Relaxed structures: MnPdO4

One point defect at a time was put into MnPdO4: O vacancy (next to 2 Mn and 1 Pd); Pd vacancy; Mn-on-Pd antisite. The perfect cell has 36 atoms. Its lattice was held, and the atoms relaxed.

A neutral O vacancy (next to 2 Mn and 1 Pd) in MnPdO4 (P21/c), 36-atom cell, spin-polarized, relaxed in r2SCAN:
35
Lattice="-2.0971 4.3634 4.9899 -5.4309 -4.3634 0.0585 3.3337 -4.3634 4.9314" pbc="T T T"
Pd -2.691 -2.162 0.037
O -1.188 -1.159 0.931
O -2.495 -3.097 1.747
Pd -3.787 -4.37 2.496
Mn -1.065 -2.182 2.507
Pd -3.759 0 2.521
O -4.997 -1.371 3.214
O 0.347 -1.234 3.244
O -2.265 -0.999 3.404
O -2.177 -5.374 3.45
O -0.896 -3.169 4.103
O -0.896 1.198 4.058
O 1.906 -3.411 4.166
O -3.503 0.955 4.23
O -3.539 -3.47 4.256
Mn -2.086 -4.364 4.986
Pd -4.805 -2.187 5.015
Pd 0.621 -2.185 4.956
Mn -2.11 -0.009 4.986
Mn -7.512 -0.011 5.052
O -0.681 -0.924 5.73
O -0.674 -5.322 5.757
O -6.108 -0.901 5.776
O -3.236 -5.65 5.878
O -3.305 -1.192 5.894
O -1.943 -3.391 6.602
O -1.961 1.01 6.576
O 0.937 -3.166 6.665
O -4.565 -3.112 6.731
Pd -0.464 0.037 7.43
Mn -3.134 -2.173 7.514
Mn 2.151 -2.054 7.508
O -1.713 -1.239 8.229
O 1.009 -0.986 8.275
O -2.977 -3.154 9.127

A neutral O vacancy (next to 2 Mn and 1 Pd) in MnPdO4 (P21/c), 36-atom cell, spin-polarized, relaxed in PBEsol (doubtful: it relaxed to a cell whose proportions differ from the given one's by over 8%):
35
Lattice="-2.1137 4.3129 4.9832 -5.4359 -4.3129 0.0744 3.3222 -4.3129 4.9088" pbc="T T T"
Pd -2.7 -2.14 0.047
O -1.194 -1.122 0.925
O -2.483 -3.101 1.736
Pd -3.83 -4.314 2.469
Mn -1.078 -2.161 2.505
O -5.025 -1.345 3.227
O 0.307 -1.189 3.229
O -2.28 -1.001 3.404
O -2.167 -5.334 3.469
O -0.902 1.166 4.045
O -0.905 -3.138 4.088
O -3.539 -3.417 4.221
O 1.939 -3.331 4.152
O -3.491 0.975 4.217
Pd 0.609 -2.146 4.946
Mn -2.105 -4.319 4.974
Pd -4.818 -2.169 5.013
Mn -2.133 -0.017 4.981
Mn -2.098 4.274 4.966
O -0.721 -0.933 5.735
O -0.723 -5.287 5.756
O -6.17 -0.926 5.767
O -3.263 -5.554 5.892
O -3.329 -1.164 5.895
O -1.96 -3.33 6.579
O 0.93 -3.127 6.646
O -1.978 1.013 6.559
O -4.553 -3.108 6.716
Pd -0.45 -4.306 7.431
Pd -0.482 0.046 7.425
Mn -3.173 -2.134 7.518
Mn 2.143 -2.033 7.494
O -1.761 -1.195 8.233
O 1.001 -0.968 8.299
O -2.996 -3.165 9.099

A neutral Pd vacancy in MnPdO4 (P21/c), 36-atom cell, spin-polarized, relaxed in r2SCAN:
{"group": "P-1", "cell": {"a": 6.952, "b": 6.967, "c": 7.381, "alpha": 88.64, "beta": 88.41, "gamma": 81.26}, "sites": [["Mn", "1g", 0, 0.5, 0.5], ["Mn", "1h", 0.5, 0.5, 0.5], ["Mn", "2i", 0.1615, 0.1534, 0.1812], ["Mn", "2i", 0.3273, 0.8327, 0.8376], ["O", "2i", 0.0585, 0.7286, 0.4096], ["O", "2i", 0.0732, 0.8963, 0.7769], ["O", "2i", 0.081, 0.4145, 0.267], ["O", "2i", 0.0924, 0.2596, 0.9407], ["O", "2i", 0.2488, 0.0874, 0.3922], ["O", "2i", 0.2511, 0.9075, 0.0794], ["O", "2i", 0.2624, 0.4292, 0.5831], ["O", "2i", 0.278, 0.594, 0.9289], ["O", "2i", 0.3924, 0.0671, 0.7451], ["O", "2i", 0.403, 0.2301, 0.0847], ["O", "2i", 0.4122, 0.7536, 0.5984], ["O", "2i", 0.4231, 0.5903, 0.2716], ["Pd", "1f", 0.5, 0, 0.5], ["Pd", "2i", 0.1619, 0.6601, 0.1711], ["Pd", "2i", 0.3335, 0.3307, 0.836]]}

A neutral Pd vacancy in MnPdO4 (P21/c), 36-atom cell, spin-polarized, relaxed in PBEsol (doubtful):
{"group": "P-1", "cell": {"a": 6.921, "b": 6.939, "c": 7.33, "alpha": 88.98, "beta": 88.69, "gamma": 81.93}, "sites": [["Mn", "1g", 0, 0.5, 0.5], ["Mn", "1h", 0.5, 0.5, 0.5], ["Mn", "2i", 0.1624, 0.1525, 0.1818], ["Mn", "2i", 0.3256, 0.8334, 0.8359], ["O", "2i", 0.0587, 0.7239, 0.4134], ["O", "2i", 0.0742, 0.8944, 0.7801], ["O", "2i", 0.0797, 0.4139, 0.2658], ["O", "2i", 0.0932, 0.2545, 0.9405], ["O", "2i", 0.2469, 0.089, 0.3896], ["O", "2i", 0.2521, 0.9092, 0.0798], ["O", "2i", 0.2632, 0.4265, 0.5812], ["O", "2i", 0.2749, 0.5956, 0.9254], ["O", "2i", 0.4002, 0.0648, 0.7494], ["O", "2i", 0.4016, 0.2321, 0.0868], ["O", "2i", 0.4107, 0.7526, 0.5984], ["O", "2i", 0.4236, 0.5861, 0.2708], ["Pd", "1f", 0.5, 0, 0.5], ["Pd", "2i", 0.1618, 0.6604, 0.1703], ["Pd", "2i", 0.3336, 0.33, 0.8357]]}

A neutral Mn-on-Pd antisite in MnPdO4 (P21/c), 36-atom cell, spin-polarized, relaxed in r2SCAN:
36
Lattice="-2.0971 4.3634 4.9899 -5.4309 -4.3634 0.0585 3.3337 -4.3634 4.9314" pbc="T T T"
Pd -2.72 -2.186 0.045
Mn -5.411 -4.367 0.091
O -1.185 -1.209 0.896
O -5.23 -3.424 1.735
O -2.535 -3.106 1.8
Mn -3.764 -4.363 2.524
Mn -1.049 -2.182 2.495
Mn -6.472 -2.187 2.552
O 0.438 -1.257 3.189
O -2.298 -5.303 3.313
O -5.076 -1.217 3.319
O -2.242 -0.972 3.383
O -0.912 -3.155 4.094
O -0.91 1.217 4.11
O -3.587 -3.483 4.179
O 1.931 -3.428 4.183
O -3.52 0.939 4.242
Pd 0.622 -2.177 4.945
Mn -2.117 -4.36 4.958
Pd -4.813 -2.182 5.019
Mn -2.097 0 4.99
O -0.694 -5.299 5.738
O -0.674 -0.939 5.738
O -3.286 -5.581 5.861
O -3.284 -1.217 5.87
O -6.039 -0.88 5.859
O -1.954 -3.382 6.584
O -1.952 0.972 6.597
O -4.549 -3.146 6.72
O 0.872 -3.121 6.662
Pd -0.436 -4.358 7.45
Mn -3.153 -2.177 7.486
Pd -0.424 -0.005 7.461
O -1.733 -1.242 8.249
O 1.094 -0.982 8.327
O -3.006 -3.146 9.109

A neutral Mn-on-Pd antisite in MnPdO4 (P21/c), 36-atom cell, spin-polarized, relaxed in PBEsol (doubtful: it relaxed to a cell whose proportions differ from the given one's by over 8%):
36
Lattice="-2.1137 4.3129 4.9832 -5.4359 -4.3129 0.0744 3.3222 -4.3129 4.9088" pbc="T T T"
Mn -5.414 -4.316 0.109
Pd -2.723 -2.162 0.055
O -1.191 -1.178 0.907
O -5.231 -3.363 1.744
O -2.527 -3.095 1.8
Mn -3.775 -4.313 2.529
Mn -1.057 -2.156 2.492
Mn -6.485 -2.163 2.565
O 0.413 -1.218 3.183
O -2.318 -5.263 3.313
O -5.118 -1.173 3.338
O -2.258 -0.976 3.388
O -0.922 -3.135 4.076
O -0.916 1.182 4.092
O -3.573 -3.41 4.158
O 1.95 -3.358 4.154
O -3.508 0.959 4.229
Mn -2.136 -4.309 4.949
Pd 0.609 -2.151 4.928
Pd -4.832 -2.156 5.02
Mn -2.114 0 4.983
O -0.742 -5.267 5.738
O -0.72 -0.959 5.738
O -3.313 -5.498 5.862
O -3.312 -1.182 5.874
O -6.091 -0.903 5.883
O -1.971 -3.327 6.562
O 0.883 -3.116 6.627
O -1.97 0.976 6.579
O -4.545 -3.14 6.702
Pd -0.459 -4.308 7.431
Pd -0.446 -0.005 7.444
Mn -3.179 -2.15 7.476
O -1.788 -1.197 8.248
O 1.066 -0.986 8.313
O -3.028 -3.128 9.087
